Relaxed surfaces of Cu6MnWSe8 (F-43m)

Miller indices refer to the conventional cell with roughly a = 11.1 Å. A slab's termination, or an adsorbate's site, needn't be the most stable one. Unless it was free, the lattice is the bulk crystal's, which may come from another functional.

A (111) slab (12 Cu, 2 Mn, 16 Se and 2 W atoms, net moment 6 μB), relaxed in r2SCAN+rVV10 with the first 16 atoms held:
32
Lattice="7.8271 0 0 -3.9135 6.7784 0 0 0 25.9301" pbc="T T F"
Cu -1.949 3.394 10.578
Cu 1.949 3.394 10.578
Cu 0 6.77 10.578
Se 0 2.226 11.359
Se 3.914 2.259 11.368
Se -1.986 5.665 11.359
Se 1.986 5.665 11.359
Mn 0 4.519 12.169
Cu 0 2.268 13.761
Cu -1.949 5.644 13.761
Cu 1.949 5.644 13.761
Se 1.955 1.129 14.567
Se 5.872 1.129 14.567
Se 0 4.519 14.602
Se 3.914 4.521 14.567
W 0 0 15.365
Se 0 0 6.815
Cu 1.815 1.048 7.756
Cu 6.012 1.048 7.756
Cu 3.914 4.682 7.756
Se -1.95 3.393 8.164
Se 1.95 3.393 8.164
Se 0 6.77 8.164
W 3.914 2.259 8.965
Cu 1.979 1.142 16.989
Cu 5.848 1.142 16.989
Cu 3.914 4.494 16.989
Se 0 0 17.753
Se 3.914 0.011 17.855
Se 1.967 3.384 17.855
Se 5.861 3.384 17.855
Mn 3.914 2.259 18.402

A (311) slab (24 Cu, 4 Mn, 32 Se and 4 W atoms, net moment 12 μB), relaxed in r2SCAN+rVV10 with the first 24 atoms held:
64
Lattice="7.8271 0 0 -3.9135 12.9797 0 0 0 28.0948" pbc="T T F"
W 0 9.44 11.958
Se 1.986 0.599 12.356
Se 5.841 0.599 12.356
Se 0 7.082 12.375
Se 3.914 7.097 12.406
Cu 3.914 4.725 12.782
Cu -1.964 11.217 12.795
Cu 1.964 11.217 12.795
Mn 0 0 13.627
Se 1.959 4.129 14.045
Se 5.868 4.129 14.045
Se 0 10.619 14.042
Se 3.914 10.585 14.05
Cu 1.949 1.763 14.458
Cu 5.878 1.763 14.458
Cu 0 8.255 14.471
W 3.914 3.54 15.295
Se 0 1.198 15.743
Se 3.914 1.182 15.712
Se -1.986 7.679 15.694
Se 1.986 7.679 15.694
Cu 1.949 5.317 16.133
Cu 5.878 5.317 16.133
Cu 3.914 11.804 16.12
Se 1.952 2.8 7.366
Se 5.875 2.8 7.366
Se 0 12.213 7.794
Cu 3.914 6.921 8.071
Cu 2.101 0.605 8.169
Cu 5.726 0.605 8.169
W 0 2.269 8.588
Se -1.884 6.45 8.989
Se 1.884 6.45 8.989
Se 3.914 12.88 9.065
Cu 1.991 4.057 9.412
Cu 5.836 4.057 9.412
Cu 0 10.897 9.663
Mn 3.914 5.818 10.346
Se 3.914 3.443 10.749
Se 0 3.503 10.656
Se -1.941 10.052 10.689
Se 1.941 10.052 10.689
Cu 0 1.151 11.122
Cu -1.965 7.653 11.084
Cu 1.965 7.653 11.084
Mn 0 7.086 16.911
Se 0 4.582 17.363
Se 3.914 4.725 17.374
Se -1.96 11.192 17.399
Se 1.96 11.192 17.399
Cu 3.914 2.371 17.826
Cu -1.979 8.813 17.829
Cu 1.979 8.813 17.829
W 3.914 10.618 18.67
Se 1.962 1.848 19.122
Se 5.865 1.848 19.122
Se 0 8.234 19.108
Se 3.914 8.305 19.142
Cu 0 5.953 19.181
Cu -1.964 12.449 19.483
Cu 1.964 12.449 19.483
Mn 3.914 1.127 20.131
Se 3.914 11.787 20.709
Se 0 11.907 20.781

A (100) slab (12 Cu, 2 Mn, 16 Se and 2 W atoms, net moment 6 μB), relaxed in r2SCAN+rVV10:
32
Lattice="7.8271 0 0 0 7.8271 0 0 0 25.7873" pbc="T T F"
Cu 0 0 7.694
Se 2.021 0 8.729
Se 5.806 0 8.729
Se 1.997 3.914 8.7
Se 5.83 3.914 8.7
Cu 1.918 1.985 10.114
Cu 5.909 1.985 10.114
W 3.914 3.914 10.068
Cu 1.918 5.842 10.114
Cu 5.909 5.842 10.114
Mn 0 0 10.232
Se 3.914 1.96 11.47
Se 3.914 5.867 11.47
Se 0 1.995 11.58
Se 0 5.832 11.58
Cu 0 0 12.928
Cu 3.914 3.914 12.86
Se 1.918 3.914 14.208
Se 5.909 3.914 14.208
Se 1.954 0 14.317
Se 5.874 0 14.317
Mn 3.914 3.914 15.556
W 0 0 15.719
Cu 1.929 1.995 15.673
Cu 5.898 1.995 15.673
Cu 1.929 5.832 15.673
Cu 5.898 5.832 15.673
Se 0 1.917 17.088
Se 3.914 1.893 17.059
Se 0 5.91 17.088
Se 3.914 5.934 17.059
Cu 3.914 3.914 18.094

A (210) slab (30 Cu, 5 Mn, 40 Se and 5 W atoms, net moment 15 μB), relaxed in r2SCAN+rVV10:
80
Lattice="11.0691 0 0 -5.5346 12.3757 0 0 0 29.5713" pbc="T T F"
Se -3.673 11.461 7.479
Se 1.243 11.793 7.941
Cu 0.375 0.689 8.054
Cu 5.859 10.641 8.914
Se 9.77 1.92 9.066
Se 4.048 1.789 9.174
Cu 8.249 0.01 9.672
Cu -3.071 12.285 9.683
W -0.077 12.367 9.757
Cu 5.523 6.13 10.157
Mn 10.688 0.196 10.41
Se 6.873 4.321 10.411
Se 1.371 4.475 10.411
Se 4.147 10.4 10.432
Se -1.419 10.526 10.375
Cu 5.414 2.468 11.015
Cu 0.132 2.567 11.02
Se 6.888 0.629 11.602
Se -1.385 6.825 11.623
Se 4.077 6.906 11.724
Se 1.482 0.64 11.801
W -0.014 5.015 12.246
Cu -0.048 11.137 12.237
Cu 2.763 4.942 12.3
Cu 8.273 4.997 12.269
Cu 5.614 11.049 12.311
Mn 5.51 4.906 12.396
Se -1.377 3.13 12.845
Se 1.356 9.307 12.935
Se 4.105 3.05 12.97
Se -4.113 9.219 12.954
Cu -0.055 7.45 13.515
Cu 5.547 7.379 13.578
Se 1.352 5.6 14.137
Se 4.174 11.736 14.14
Se -1.375 11.756 14.147
Se 6.949 5.532 14.229
Cu -0.031 3.728 14.739
Cu 5.503 3.697 14.833
Cu -2.74 9.901 14.786
Mn -0.005 9.901 14.786
Cu 2.766 9.901 14.786
W 5.561 9.901 14.786
Se 1.415 1.893 15.343
Se 6.887 1.826 15.434
Se -1.375 8.045 15.425
Se 4.174 8.065 15.431
Cu 0.013 0.046 15.994
Cu -0.055 12.351 16.056
Se -1.429 4.375 16.601
Se 1.356 10.494 16.637
Se -4.113 10.582 16.618
Se 4.157 4.295 16.726
Mn -0.025 2.52 17.175
Cu 2.738 2.428 17.303
W 5.521 2.41 17.325
Cu 8.297 2.483 17.271
Cu -0.048 8.664 17.334
Cu 5.614 8.752 17.261
Se 9.611 0.519 17.847
Se 7.017 6.785 17.77
Se 4.15 0.6 17.948
Se 1.353 6.796 17.969
Cu 5.667 4.859 18.552
Cu -0.121 4.958 18.556
Se 4.147 9.401 19.139
Se 6.905 2.951 19.16
Se 1.338 3.105 19.161
Mn 5.153 7.23 19.161
Se -1.419 9.275 19.197
Cu -0.012 1.295 19.415
W -0.077 7.435 19.815
Cu 2.715 7.416 19.899
Cu -3.071 7.516 19.889
Se -1.487 5.636 20.398
Se 4.236 5.505 20.505
Cu 5.859 9.16 20.658
Cu 5.909 6.736 21.518
Se 1.243 8.008 21.63
Se -3.673 8.34 22.092

A (110) slab (18 Cu, 3 Mn, 24 Se and 3 W atoms, net moment 9 μB), relaxed in r2SCAN+rVV10:
48
Lattice="7.8271 0 0 0 11.0691 0 0 0 26.5388" pbc="T T F"
Se 0 9.229 6.812
Se 0 4.296 7.37
Cu 1.305 10.747 7.86
Cu 6.522 10.747 7.86
Cu 0 2.818 9.202
Cu 0 8.616 9.156
Se 2.067 1.36 9.258
Se 5.76 1.36 9.258
W 0 5.617 9.271
Se 1.918 6.992 9.275
Se 5.909 6.992 9.275
Mn 0 0.347 9.89
Se 0 4.186 11.225
Cu 1.95 5.621 11.237
Cu 5.877 5.621 11.237
Se 3.914 4.227 11.326
Se 3.914 9.644 11.318
Cu 2.002 11.025 11.312
Cu 5.825 11.025 11.312
Se 0 9.594 11.409
Se 1.975 1.382 13.269
Se 5.852 1.382 13.269
Cu 3.914 2.797 13.269
Mn 3.914 5.556 13.269
Se 1.954 6.911 13.269
Se 5.873 6.911 13.269
Cu 3.914 8.276 13.269
W 3.914 11.055 13.269
Se 0 9.594 15.13
Se 3.914 4.227 15.212
Se 3.914 9.644 15.221
Cu 2.002 11.025 15.226
Cu 5.825 11.025 15.226
Se 0 4.186 15.314
Cu 1.95 5.621 15.302
Cu 5.877 5.621 15.302
Mn 0 0.347 16.649
Se 2.067 1.36 17.281
Se 5.76 1.36 17.281
Cu 0 2.818 17.337
W 0 5.617 17.268
Se 1.918 6.992 17.263
Se 5.909 6.992 17.263
Cu 0 8.616 17.383
Cu 1.305 10.747 18.679
Cu 6.522 10.747 18.679
Se 0 4.296 19.168
Se 0 9.229 19.726
